Relaxed surfaces of Sc7Zr11B34HgBi (P3m1)

Miller indices refer to the conventional cell with roughly a = 3.2 Å, c = 68.1 Å. A slab's termination, or an adsorbate's site, needn't be the most stable one. Unless it was free, the lattice is the bulk crystal's, which may come from another functional.

A (0001) slab (34 B, 1 Bi, 1 Hg, 7 Sc and 11 Zr atoms), relaxed in r2SCAN with the first 48 atoms held:
54
Lattice="3.1687 0 0 -1.5843 2.7442 0 0 0 80.0344" pbc="T T F"
B 1.584 0.915 11.734
B 0 1.829 11.748
Zr 0 0 13.533
B 1.584 0.915 15.313
B 0 1.829 15.315
Zr 0 0 17.093
B 1.584 0.915 18.863
B 0 1.829 18.864
Zr 0 0 20.633
B 1.584 0.915 22.421
B 0 1.829 22.422
Sc 0 0 24.179
B 1.584 0.915 25.935
B 0 1.829 25.935
Zr 0 0 27.718
B 1.584 0.915 29.494
B 0 1.829 29.494
Sc 0 0 31.251
B 1.584 0.915 33.009
B 0 1.829 33.009
Zr 0 0 34.785
B 1.584 0.915 36.568
B 0 1.829 36.568
Sc 0 0 38.324
B 1.584 0.915 40.082
B 0 1.829 40.082
Zr 0 0 41.871
B 1.584 0.915 43.637
B 0 1.829 43.637
Zr 0 0 45.402
B 1.584 0.915 47.191
B 0 1.829 47.191
Sc 0 0 48.951
B 1.584 0.915 50.705
B 0 1.829 50.705
Zr 0 0 52.487
B 1.584 0.915 54.269
B 0 1.829 54.269
Sc 0 0 56.022
B 1.584 0.915 57.782
B 0 1.829 57.782
Zr 0 0 59.569
B 1.584 0.915 61.339
B 0 1.829 61.339
Zr 0 0 63.11
B 1.584 0.915 64.888
B 0 1.829 64.888
Zr 0 0 66.668
Bi 0 1.829 7.454
Sc 0 0 10.073
B 1.584 0.915 68.469
B 0 1.829 68.464
Sc 0 0 70.137
Hg 0 1.829 72.612

A (10-19) slab (136 B, 4 Bi, 4 Hg, 28 Sc and 44 Zr atoms), relaxed in r2SCAN with the first 119 atoms held:
216
Lattice="3.1687 0 0 1.5843 72.4613 0 0 0 29.0851" pbc="T T F"
Zr 1.584 27.643 11.694
B 3.169 14.448 11.776
B 1.584 33.268 11.788
B 1.584 6.863 11.945
Zr 3.169 20.045 11.859
B 3.169 25.649 11.945
Zr 1.584 12.466 12.03
B 1.584 18.064 12.114
B 1.584 71.706 12.102
Zr 3.169 4.87 12.195
B 1.584 55.762 12.159
B 3.169 10.478 12.282
B 3.169 48.127 12.31
Zr 3.169 53.76 12.406
Zr 3.169 69.721 12.355
B 1.584 2.895 12.452
B 1.584 40.545 12.48
B 3.169 32.956 12.648
Zr 1.584 46.151 12.567
B 1.584 67.731 12.607
Zr 3.169 38.558 12.733
B 1.584 51.775 12.66
Hg 3.169 59.899 12.686
B 1.584 25.337 12.804
B 3.169 44.16 12.818
Zr 1.584 30.962 12.898
B 3.169 17.752 12.974
B 1.584 36.571 12.986
B 1.584 10.166 13.142
Sc 3.169 23.373 13.065
Sc 1.584 15.788 13.235
B 3.169 28.991 13.156
B 3.169 2.582 13.312
B 1.584 21.41 13.327
Sc 3.169 8.204 13.404
B 3.169 13.824 13.495
B 3.169 51.464 13.52
B 3.169 67.406 13.462
Zr 1.584 0.606 13.568
Sc 3.169 57.002 13.582
B 1.584 6.24 13.665
B 1.584 43.848 13.678
Bi 3.169 62.802 13.739
B 3.169 36.259 13.845
Zr 1.584 49.48 13.774
Sc 1.584 65.54 13.758
B 1.584 71.085 13.823
Sc 3.169 41.881 13.938
B 1.584 55.131 13.876
B 1.584 28.679 14.016
B 3.169 47.503 14.03
Sc 1.584 34.299 14.108
B 3.169 21.098 14.187
B 1.584 39.921 14.2
Zr 3.169 26.707 14.274
B 1.584 13.512 14.355
Zr 1.584 19.11 14.439
B 3.169 32.332 14.368
B 3.169 5.928 14.525
B 1.584 24.713 14.524
Zr 3.169 11.531 14.61
B 3.169 17.128 14.693
B 3.169 54.827 14.739
B 3.169 70.771 14.682
Zr 1.584 3.935 14.775
B 1.584 9.542 14.862
B 1.584 47.191 14.89
Zr 1.584 68.786 14.935
B 3.169 1.96 15.032
Zr 1.584 52.825 14.986
B 3.169 39.609 15.06
Zr 3.169 45.216 15.147
B 1.584 32.02 15.228
B 3.169 50.84 15.24
B 3.169 66.796 15.187
Zr 1.584 37.623 15.313
Hg 1.584 58.964 15.266
B 3.169 24.401 15.384
B 1.584 43.224 15.398
Zr 3.169 30.027 15.478
B 1.584 16.816 15.553
Sc 1.584 22.438 15.645
B 3.169 35.636 15.565
B 3.169 9.231 15.722
B 1.584 28.056 15.736
Sc 3.169 14.853 15.814
B 1.584 1.647 15.892
B 3.169 20.475 15.907
Sc 1.584 7.268 15.984
B 1.584 66.471 16.042
B 1.584 12.889 16.075
B 1.584 50.529 16.1
Zr 1.584 72.132 16.148
B 3.169 5.305 16.245
Sc 1.584 56.066 16.162
B 3.169 42.912 16.257
Bi 1.584 61.867 16.319
Sc 3.169 64.605 16.338
B 1.584 35.324 16.425
Zr 3.169 48.545 16.353
B 3.169 70.15 16.402
Sc 1.584 40.946 16.517
B 3.169 54.195 16.456
B 3.169 27.744 16.596
B 1.584 46.568 16.61
Sc 3.169 33.364 16.688
B 1.584 20.163 16.767
B 3.169 38.986 16.78
B 3.169 12.577 16.935
Zr 1.584 25.772 16.854
B 1.584 31.397 16.948
Zr 3.169 18.175 17.019
B 1.584 4.992 17.105
B 3.169 23.778 17.104
Zr 1.584 10.596 17.19
B 1.584 16.193 17.273
B 1.584 53.891 17.319
B 1.584 69.836 17.262
Zr 3.169 3 17.355
B 1.584 53.424 7.787
B 3.169 53.229 8.242
Zr 1.584 51.175 8.613
B 1.584 7.951 8.864
B 3.169 49.396 9.023
B 1.584 56.904 9.076
B 3.169 7.792 9.295
B 3.169 56.736 9.543
Zr 1.584 5.679 9.607
B 3.169 34.054 9.566
B 1.584 49.018 9.708
Zr 1.584 54.666 9.801
B 3.169 3.879 9.982
B 1.584 33.892 9.998
Zr 3.169 47.021 9.969
B 3.169 52.637 10.042
Zr 3.169 31.784 10.315
B 1.584 45.222 10.371
Sc 1.584 24.227 10.531
B 1.584 3.485 10.678
Sc 3.169 16.626 10.695
B 1.584 29.973 10.688
Sc 1.584 9.175 10.88
B 3.169 22.441 10.913
B 1.584 52.354 10.903
Zr 3.169 1.501 10.991
B 3.169 7.162 11.086
B 1.584 14.855 11.087
B 3.169 44.812 11.092
Sc 1.584 58.001 11.063
Zr 3.169 50.4 11.242
Sc 1.584 42.758 11.308
B 3.169 56.08 11.304
B 3.169 29.589 11.382
B 1.584 48.407 11.447
B 3.169 72.131 11.373
B 1.584 22.04 11.586
Sc 3.169 35.272 11.583
B 3.169 40.928 11.808
B 3.169 46.155 17.34
B 3.169 8.621 17.477
Zr 3.169 51.918 17.479
Zr 3.169 67.842 17.476
B 1.584 38.698 17.634
B 1.584 1.005 17.688
Zr 1.584 44.315 17.73
B 3.169 31.089 17.76
Zr 3.169 36.688 17.844
B 1.584 65.874 17.79
Hg 3.169 57.99 17.908
B 1.584 23.497 17.977
Zr 1.584 29.089 18.024
B 3.169 42.289 18.005
B 3.169 15.901 18.145
Sc 3.169 21.479 18.237
B 1.584 34.723 18.168
B 1.584 8.296 18.317
B 3.169 0.585 18.377
Sc 1.584 13.883 18.406
B 3.169 27.159 18.359
Sc 3.169 6.288 18.509
B 1.584 19.514 18.457
B 3.169 11.917 18.639
B 3.169 65.526 18.625
B 1.584 41.908 18.656
Sc 3.169 55.101 18.747
Zr 3.169 71.188 18.737
Sc 1.584 63.592 18.903
B 3.169 34.402 19.006
B 1.584 69.176 19.032
B 1.584 26.786 19.054
Sc 3.169 40.091 19.141
B 3.169 19.146 19.187
Sc 1.584 32.385 19.204
B 1.584 38.063 19.332
Bi 3.169 60.789 19.34
B 1.584 11.537 19.368
Zr 3.169 24.995 19.44
Zr 1.584 17.421 19.614
B 3.169 68.741 19.721
Zr 3.169 9.801 19.79
B 1.584 22.917 19.787
B 3.169 15.321 19.956
B 3.169 37.675 20.04
B 1.584 7.664 20.103
Zr 1.584 66.925 20.103
B 3.169 22.753 20.235
B 3.169 64.905 20.333
B 1.584 15.159 20.402
B 3.169 7.508 20.534
Zr 1.584 35.917 20.464
Hg 1.584 56.997 20.659
B 3.169 33.784 20.79
B 1.584 64.537 21.029
B 1.584 33.631 21.22
Sc 3.169 63.001 21.819
Bi 1.584 60.285 22.399

A (01-18) slab (136 B, 4 Bi, 4 Hg, 28 Sc and 44 Zr atoms), relaxed in r2SCAN with the first 113 atoms held:
216
Lattice="3.1687 0 0 0 71.5725 0 0 0 28.7919" pbc="T T F"
Sc 1.584 18.406 11.746
B 0 57.422 11.667
Zr 0 63.056 11.773
B 1.584 24.026 11.857
B 0 38.89 11.872
Sc 0 44.51 11.983
B 1.584 5.438 12.081
B 0 20.358 12.078
B 0 50.132 12.094
B 1.584 65.039 12.095
Sc 0 25.98 12.189
B 0 31.601 12.299
B 1.584 46.46 12.316
Zr 0 7.431 12.4
Sc 1.584 52.081 12.427
Bi 0 1.128 12.509
B 0 13.066 12.506
B 1.584 27.933 12.52
B 1.584 57.703 12.537
Sc 1.584 33.553 12.631
B 1.584 9.409 12.724
B 1.584 39.171 12.743
Zr 1.584 15.031 12.834
B 0 54.037 12.757
B 1.584 20.638 12.949
Zr 0 59.669 12.865
B 0 35.507 12.963
B 0 65.328 12.963
Zr 0 41.132 13.072
B 0 17.014 13.156
B 0 46.74 13.187
B 1.584 61.642 13.19
Zr 0 22.616 13.273
Sc 1.584 67.179 13.327
B 0 28.213 13.391
B 1.584 43.115 13.394
Sc 0 4.146 13.459
Zr 1.584 48.717 13.511
Hg 0 69.762 13.456
B 0 9.687 13.595
B 1.584 24.587 13.599
B 1.584 54.317 13.628
Zr 1.584 30.184 13.717
B 1.584 6.013 13.818
B 1.584 35.787 13.833
B 0 50.693 13.835
Zr 1.584 11.661 13.92
B 1.584 17.294 14.027
B 0 32.162 14.041
Zr 0 56.299 13.951
B 0 61.923 14.06
B 0 13.628 14.247
Zr 0 37.771 14.155
B 0 43.395 14.265
B 1.584 58.264 14.278
Sc 0 19.248 14.358
Zr 1.584 63.897 14.385
B 0 24.868 14.469
B 1.584 39.732 14.484
Sc 1.584 45.351 14.595
B 0 6.28 14.693
B 1.584 21.199 14.69
B 1.584 50.974 14.706
B 0 65.881 14.707
Sc 1.584 26.821 14.801
B 1.584 32.443 14.911
B 0 47.301 14.928
Zr 1.584 8.273 15.012
Sc 0 52.923 15.039
Bi 1.584 1.97 15.121
B 1.584 13.907 15.118
B 0 28.774 15.132
B 0 58.544 15.149
Sc 0 34.395 15.243
B 0 10.25 15.336
Zr 0 15.873 15.446
B 0 40.013 15.355
B 1.584 54.879 15.369
Zr 1.584 60.511 15.476
B 0 21.48 15.561
B 1.584 36.348 15.575
B 1.584 66.169 15.575
Zr 1.584 41.973 15.684
B 1.584 17.856 15.768
B 1.584 47.582 15.799
B 0 62.483 15.802
Zr 1.584 23.458 15.885
Sc 0 68.021 15.939
B 1.584 29.055 16.003
B 0 43.957 16.006
Sc 1.584 4.987 16.071
Zr 0 49.558 16.123
Hg 1.584 70.603 16.068
B 1.584 10.529 16.207
B 0 25.429 16.21
B 0 55.159 16.24
Zr 0 31.026 16.329
B 0 6.855 16.43
B 0 36.629 16.445
B 1.584 51.535 16.447
Zr 0 12.503 16.532
B 0 18.136 16.639
Zr 1.584 57.141 16.562
B 1.584 33.004 16.652
B 1.584 62.765 16.672
Zr 1.584 38.613 16.767
B 1.584 14.47 16.859
B 1.584 44.237 16.877
B 0 59.106 16.89
Sc 1.584 20.09 16.97
Zr 0 64.739 16.997
B 1.584 25.71 17.081
B 0 40.574 17.096
B 1.584 7.899 7.794
B 0 8.076 8.256
B 0 15.524 8.274
B 1.584 41.623 8.51
Zr 1.584 10.112 8.706
B 1.584 15.653 8.724
B 1.584 23.115 8.715
Zr 0 54.696 8.811
B 1.584 4.399 8.96
Zr 0 36.143 9.021
B 0 41.749 8.958
B 0 49.223 8.954
Sc 0 17.751 9.092
B 0 11.859 9.18
B 0 23.249 9.169
B 0 30.691 9.157
B 1.584 56.452 9.179
Sc 1.584 43.853 9.332
B 0 4.543 9.431
B 1.584 37.887 9.391
B 1.584 49.357 9.408
Sc 1.584 25.33 9.542
B 1.584 30.825 9.613
B 1.584 19.455 9.662
Zr 1.584 6.603 9.769
Sc 0 51.383 9.846
B 1.584 12.204 9.895
B 0 45.558 9.898
B 0 56.846 9.883
B 0 8.621 10.079
B 0 27.032 10.105
Sc 0 32.845 10.054
B 0 38.267 10.112
Zr 0 14.139 10.209
B 1.584 53.275 10.194
Zr 1.584 58.827 10.248
B 0 19.793 10.346
B 1.584 34.737 10.402
Zr 1.584 40.22 10.436
B 1.584 16.202 10.536
B 1.584 45.895 10.584
Zr 1.584 21.728 10.654
B 0 60.656 10.668
B 1.584 27.37 10.791
B 0 42.296 10.77
Sc 1.584 3.228 10.909
Zr 0 47.837 10.89
B 1.584 8.877 10.95
B 0 23.774 10.986
B 0 53.541 11.025
Zr 0 29.309 11.095
B 0 5.141 11.218
B 0 35.001 11.234
B 1.584 49.88 11.222
Zr 0 10.815 11.367
B 0 16.465 11.391
B 1.584 31.351 11.428
Zr 1.584 55.47 11.399
B 1.584 61.063 11.37
Zr 1.584 36.932 11.612
B 1.584 42.56 11.626
B 1.584 12.783 11.651
Sc 0 46.197 17.228
B 1.584 7.132 17.28
B 0 22.082 17.309
B 0 51.771 17.288
Sc 0 27.671 17.432
B 1.584 66.692 17.351
Zr 0 9.105 17.527
B 0 33.24 17.492
B 1.584 48.177 17.544
B 0 14.849 17.61
Sc 1.584 53.655 17.63
B 1.584 59.509 17.643
B 1.584 29.647 17.749
Sc 1.584 35.126 17.832
B 1.584 40.968 17.854
Zr 1.584 16.639 17.981
B 1.584 22.473 18.05
Bi 0 2.937 18.093
B 0 55.681 18.058
Zr 0 61.328 18.086
Zr 0 42.737 18.221
B 0 67.011 18.203
B 0 37.155 18.263
B 0 48.568 18.289
Zr 0 24.228 18.433
B 0 30.038 18.496
B 1.584 55.815 18.517
B 1.584 63.341 18.493
Sc 1.584 68.906 18.515
B 1.584 37.288 18.722
Zr 1.584 50.314 18.669
Sc 0 5.99 18.778
Hg 0 71.463 18.849
Zr 1.584 31.785 18.874
B 0 63.746 19.199
Zr 1.584 65.56 19.632
B 0 67.597 19.923
B 1.584 67.971 20.634
Bi 1.584 4.321 20.914
Sc 0 69.477 21.381
Hg 1.584 0.568 21.672

A (01-16) slab (136 B, 4 Bi, 4 Hg, 28 Sc and 44 Zr atoms), relaxed in r2SCAN with the first 115 atoms held:
216
Lattice="3.1687 0 0 0 70.084 0 0 0 29.0568" pbc="T T F"
B 0 14.94 11.713
Sc 1.584 42.232 11.704
B 0 22.244 11.829
B 1.584 25.875 11.893
Zr 0 53.197 11.877
Zr 0 5.87 12.023
B 1.584 33.18 12.009
B 0 36.851 12.063
Sc 1.584 64.093 12.066
Sc 1.584 16.863 12.189
B 0 44.151 12.181
B 1.584 47.83 12.233
Zr 0 27.817 12.365
B 1.584 55.132 12.35
B 0 58.797 12.405
Hg 0 66.659 12.387
B 1.584 7.818 12.493
B 0 11.481 12.549
Zr 1.584 38.782 12.538
B 0 18.784 12.666
B 1.584 22.459 12.718
Sc 0 49.749 12.71
Sc 0 2.514 12.834
B 1.584 29.765 12.835
B 0 33.395 12.898
Zr 1.584 60.741 12.876
Zr 1.584 13.417 13.022
B 0 40.736 13.006
B 1.584 44.366 13.07
Sc 0 24.382 13.195
B 1.584 51.675 13.186
B 0 55.347 13.239
B 1.584 4.35 13.331
B 0 62.696 13.345
B 0 8.03 13.383
Zr 1.584 35.35 13.367
B 0 15.37 13.491
Zr 0 46.313 13.541
B 1.584 18.999 13.555
B 1.584 26.305 13.671
B 0 29.98 13.724
Zr 1.584 57.283 13.712
B 0 37.281 13.841
Zr 1.584 9.975 13.854
B 1.584 40.95 13.896
Zr 0 20.948 14.025
B 1.584 48.26 14.011
B 0 51.889 14.075
B 0 4.551 14.224
Sc 1.584 31.902 14.2
B 0 59.226 14.184
B 1.584 62.919 14.232
Bi 1.584 0.221 14.329
B 0 11.912 14.327
B 1.584 15.584 14.38
Sc 0 42.876 14.371
B 1.584 22.889 14.497
Zr 1.584 53.842 14.544
B 0 26.52 14.56
Zr 1.584 6.515 14.69
B 0 33.825 14.677
B 1.584 37.496 14.731
Sc 0 64.738 14.734
B 1.584 44.796 14.848
Sc 0 17.508 14.856
B 0 48.474 14.9
Zr 1.584 28.461 15.032
B 0 55.776 15.017
B 1.584 59.442 15.073
Hg 1.584 67.303 15.055
B 0 8.462 15.16
B 1.584 12.125 15.216
Zr 0 39.426 15.205
B 1.584 19.429 15.333
B 0 23.104 15.386
Sc 1.584 50.393 15.377
Sc 1.584 3.159 15.501
B 0 30.41 15.502
Zr 0 61.386 15.544
B 1.584 34.04 15.566
Zr 0 14.061 15.689
B 1.584 41.38 15.674
B 0 45.011 15.737
Sc 1.584 25.027 15.862
B 0 52.319 15.853
B 1.584 55.991 15.907
B 0 4.995 15.998
Zr 0 35.994 16.034
B 1.584 63.34 16.012
B 1.584 8.675 16.05
B 1.584 16.015 16.158
B 0 19.644 16.222
Zr 1.584 46.958 16.208
B 0 26.95 16.338
B 1.584 30.625 16.391
Zr 0 57.928 16.38
Zr 0 10.62 16.521
B 1.584 37.926 16.509
B 0 41.595 16.563
Zr 1.584 21.592 16.692
B 0 48.904 16.678
B 1.584 52.534 16.742
B 1.584 5.196 16.891
Sc 0 32.547 16.868
B 1.584 59.871 16.851
B 0 63.563 16.9
Bi 0 0.866 16.996
B 1.584 12.556 16.994
B 0 16.229 17.047
Sc 1.584 43.521 17.038
B 0 23.534 17.164
B 1.584 27.165 17.228
Zr 0 54.486 17.211
B 1.584 34.47 17.344
Zr 0 7.159 17.357
B 1.584 28.601 7.881
B 1.584 3.257 8.317
B 0 28.702 8.329
B 0 3.343 8.779
Sc 1.584 30.773 8.869
B 1.584 47.079 9.055
Zr 1.584 5.39 9.348
Zr 1.584 52.631 9.271
B 1.584 21.696 9.536
B 0 47.187 9.51
B 0 32.472 9.553
Zr 1.584 27.152 9.748
B 0 54.37 9.767
B 0 7.13 9.94
B 0 21.799 9.994
Sc 1.584 1.839 10.129
Sc 1.584 49.203 10.068
B 0 29.144 10.176
B 1.584 32.778 10.23
B 0 51.09 10.546
B 1.584 54.706 10.506
B 0 3.721 10.644
Sc 1.584 23.804 10.563
B 1.584 7.439 10.671
Zr 0 34.752 10.716
B 1.584 40.178 10.658
Zr 1.584 45.643 10.925
B 0 25.681 11.05
B 1.584 29.332 11.048
B 1.584 62.125 10.997
B 0 40.295 11.141
Zr 0 56.67 11.056
Bi 0 69.515 11.142
Zr 0 9.379 11.202
B 1.584 14.816 11.181
B 1.584 36.51 11.286
B 0 47.633 11.35
Zr 1.584 20.264 11.41
B 1.584 51.294 11.401
B 1.584 3.943 11.523
B 0 62.241 11.489
Sc 0 31.235 11.585
B 1.584 58.457 11.626
B 1.584 11.148 11.77
B 0 38.12 17.407
Sc 1.584 18.148 17.539
B 0 45.44 17.52
B 1.584 49.094 17.519
Sc 1.584 65.394 17.456
Zr 0 29.142 17.648
B 1.584 56.461 17.743
Zr 1.584 40.066 17.814
B 0 60.079 17.752
Hg 0 67.922 17.817
B 1.584 9.1 17.91
B 0 12.756 17.894
B 0 20.074 18.006
B 1.584 23.732 18.007
Sc 0 50.943 18.002
B 0 34.822 18.115
Sc 0 3.845 18.22
Zr 1.584 62.041 18.166
Zr 1.584 14.7 18.299
B 0 41.971 18.333
B 1.584 45.629 18.401
Sc 0 25.606 18.494
B 0 56.788 18.489
B 0 9.444 18.637
B 1.584 52.925 18.592
Zr 1.584 36.594 18.702
B 0 63.943 18.718
B 0 16.605 18.823
Zr 0 47.615 18.821
B 1.584 20.265 18.886
Zr 1.584 58.569 19.048
B 1.584 27.61 19.064
B 0 53.022 19.061
Zr 1.584 11.255 19.19
B 0 38.569 19.221
B 1.584 42.166 19.185
Zr 0 22.253 19.305
B 0 27.714 19.523
B 0 60.524 19.576
B 1.584 64.185 19.567
B 0 13.209 19.708
B 1.584 16.801 19.676
Sc 0 44.06 19.675
B 1.584 38.904 19.948
Bi 1.584 1.852 20.067
Sc 0 18.697 20.166
B 1.584 46.076 20.238
Sc 0 65.974 20.153
B 1.584 60.866 20.298
B 1.584 13.546 20.439
Zr 0 40.637 20.449
Hg 1.584 68.622 20.619
B 1.584 20.715 20.726
B 0 46.185 20.692
Zr 0 62.59 20.818
Zr 0 15.275 20.939
B 0 20.825 21.179

A (10-14) slab (136 B, 4 Bi, 4 Hg, 28 Sc and 44 Zr atoms), relaxed in r2SCAN with the first 126 atoms held:
216
Lattice="3.1687 0 0 0 69.0011 0 0 0 29.6558" pbc="T T F"
Zr 0 12.099 11.731
B 1.584 6.703 11.788
Sc 1.584 30.002 11.836
B 0 35.392 11.778
B 0 24.608 11.893
Sc 0 47.91 11.942
B 1.584 53.305 11.885
B 1.584 42.516 11.999
B 0 3.022 12.121
B 0 60.478 12.114
B 1.584 20.993 12.237
Sc 0 15.6 12.295
B 0 38.901 12.343
B 1.584 10.207 12.352
Zr 1.584 33.503 12.4
B 1.584 56.809 12.449
B 0 28.122 12.46
Zr 0 51.412 12.506
B 1.584 46.034 12.566
B 0 6.556 12.691
Sc 1.584 1.244 12.761
B 1.584 24.463 12.796
Hg 0 64.504 12.763
B 1.584 13.72 12.918
Zr 0 19.094 12.858
B 0 42.37 12.902
B 0 31.591 13.019
Zr 1.584 36.989 12.962
B 1.584 60.341 13.018
B 1.584 49.503 13.125
Zr 0 54.908 13.07
Zr 1.584 4.653 13.311
B 0 10.06 13.255
Bi 0 67.552 13.254
Sc 0 22.582 13.42
B 1.584 27.977 13.363
B 1.584 17.188 13.477
Sc 1.584 40.493 13.526
B 0 45.888 13.469
B 0 35.101 13.584
Zr 0 58.421 13.636
B 1.584 53.014 13.691
B 0 13.573 13.821
B 0 2.745 13.93
Zr 1.584 8.167 13.877
B 1.584 31.446 13.922
B 1.584 20.702 14.043
Zr 0 26.071 13.982
B 0 49.357 14.028
B 0 38.61 14.15
Zr 1.584 43.984 14.089
Sc 0 61.825 14.184
B 1.584 56.518 14.255
Zr 1.584 11.663 14.44
B 0 17.042 14.38
B 0 6.267 14.497
Sc 0 29.565 14.545
B 1.584 34.956 14.487
B 1.584 24.172 14.603
B 0 52.868 14.594
B 0 42.079 14.709
Sc 1.584 47.473 14.651
B 1.584 2.585 14.83
B 1.584 60.042 14.823
B 0 20.556 14.947
Sc 1.584 15.163 15.004
B 0 9.77 15.062
Zr 0 33.067 15.109
B 1.584 38.464 15.053
B 1.584 27.686 15.169
Zr 1.584 50.976 15.216
B 0 56.373 15.159
B 0 45.597 15.275
B 1.584 6.119 15.4
Sc 0 0.808 15.471
B 0 24.026 15.506
Hg 1.584 64.067 15.472
B 0 13.283 15.628
Zr 1.584 18.657 15.567
B 1.584 41.934 15.612
B 1.584 31.155 15.728
Zr 0 36.553 15.671
B 0 59.904 15.728
B 0 49.066 15.834
Zr 1.584 54.471 15.779
Zr 0 4.216 16.02
B 1.584 9.624 15.965
Bi 1.584 67.116 15.963
Sc 1.584 22.146 16.129
B 0 27.54 16.072
B 0 16.751 16.186
Sc 0 40.057 16.236
B 1.584 45.452 16.178
B 1.584 34.665 16.293
Zr 1.584 57.984 16.345
B 0 52.577 16.4
B 1.584 13.137 16.531
B 1.584 2.309 16.639
Zr 0 7.731 16.586
B 0 31.009 16.631
Zr 1.584 25.634 16.691
B 1.584 48.92 16.737
B 0 20.265 16.753
Zr 0 43.547 16.798
B 1.584 38.174 16.859
Sc 1.584 61.388 16.893
B 0 56.081 16.965
Zr 0 11.226 17.149
B 1.584 16.606 17.09
B 1.584 5.83 17.206
B 0 34.519 17.196
B 0 23.735 17.312
Sc 1.584 29.129 17.254
B 1.584 52.432 17.303
B 1.584 41.643 17.418
Sc 0 47.037 17.36
B 0 2.149 17.54
B 0 59.605 17.532
Sc 0 14.727 17.713
B 1.584 20.12 17.656
B 1.584 9.334 17.771
Zr 1.584 32.63 17.819
B 0 38.028 17.762
B 0 27.249 17.878
Zr 0 50.539 17.925
B 1.584 55.936 17.868
B 1.584 14.503 7.885
B 0 14.423 8.334
Zr 1.584 12.394 9.033
B 1.584 21.497 9.01
B 0 39.399 9.113
B 1.584 57.251 9.154
B 0 21.42 9.474
Sc 1.584 16.075 9.647
B 1.584 39.317 9.568
B 0 57.147 9.644
B 0 10.704 9.747
B 1.584 60.902 9.775
B 1.584 28.453 10.096
B 0 14.133 10.201
Zr 1.584 19.465 10.199
B 0 46.363 10.203
Zr 0 37.302 10.272
B 0 60.819 10.265
Zr 1.584 55.199 10.379
B 1.584 10.446 10.502
B 0 28.389 10.573
B 1.584 46.298 10.681
B 0 17.6 10.829
Sc 1.584 23.058 10.764
Sc 0 40.968 10.869
Zr 1.584 58.836 10.906
B 1.584 35.609 10.993
B 1.584 13.98 11.091
B 0 53.512 11.107
Zr 0 8.526 11.175
B 0 21.142 11.344
Zr 1.584 26.451 11.31
B 1.584 39.034 11.441
Zr 0 44.361 11.418
B 0 56.899 11.526
Sc 1.584 62.337 11.528
B 1.584 3.128 11.578
B 1.584 17.468 11.699
B 1.584 45.172 17.958
B 0 5.7 18.118
Sc 1.584 0.353 18.246
Zr 0 18.275 18.239
B 1.584 23.585 18.205
Hg 0 63.593 18.246
Zr 1.584 36.101 18.35
B 0 41.493 18.31
B 1.584 59.456 18.419
B 0 30.744 18.457
Zr 0 54.009 18.475
B 0 9.065 18.568
B 1.584 48.654 18.561
Zr 1.584 3.779 18.686
B 1.584 27.123 18.734
Sc 0 21.668 18.784
B 0 45.035 18.827
Sc 1.584 39.564 18.891
B 1.584 16.339 18.977
Zr 0 57.555 18.961
B 0 34.264 19.052
Bi 0 66.632 19.058
B 1.584 52.177 19.157
Zr 1.584 7.324 19.285
B 1.584 30.594 19.349
B 0 1.932 19.387
Zr 0 25.256 19.357
B 0 16.273 19.454
Zr 1.584 43.172 19.455
B 0 48.502 19.451
Sc 0 60.919 19.616
B 1.584 34.02 19.805
Sc 0 28.652 19.909
B 0 51.93 19.913
B 0 5.418 19.965
Sc 1.584 46.562 20.008
B 1.584 23.301 20.077
B 1.584 1.752 20.247
B 0 41.211 20.18
B 0 23.222 20.541
Zr 0 32.318 20.518
B 1.584 41.138 20.642
Zr 1.584 50.222 20.623
B 1.584 5.131 20.712
Sc 0 0.077 21.089
Hg 1.584 63.168 21.135
B 1.584 30.3 21.219
B 0 48.208 21.321
Zr 0 3.457 21.365
B 0 30.217 21.671
B 1.584 48.123 21.774
Bi 1.584 66.571 22.187
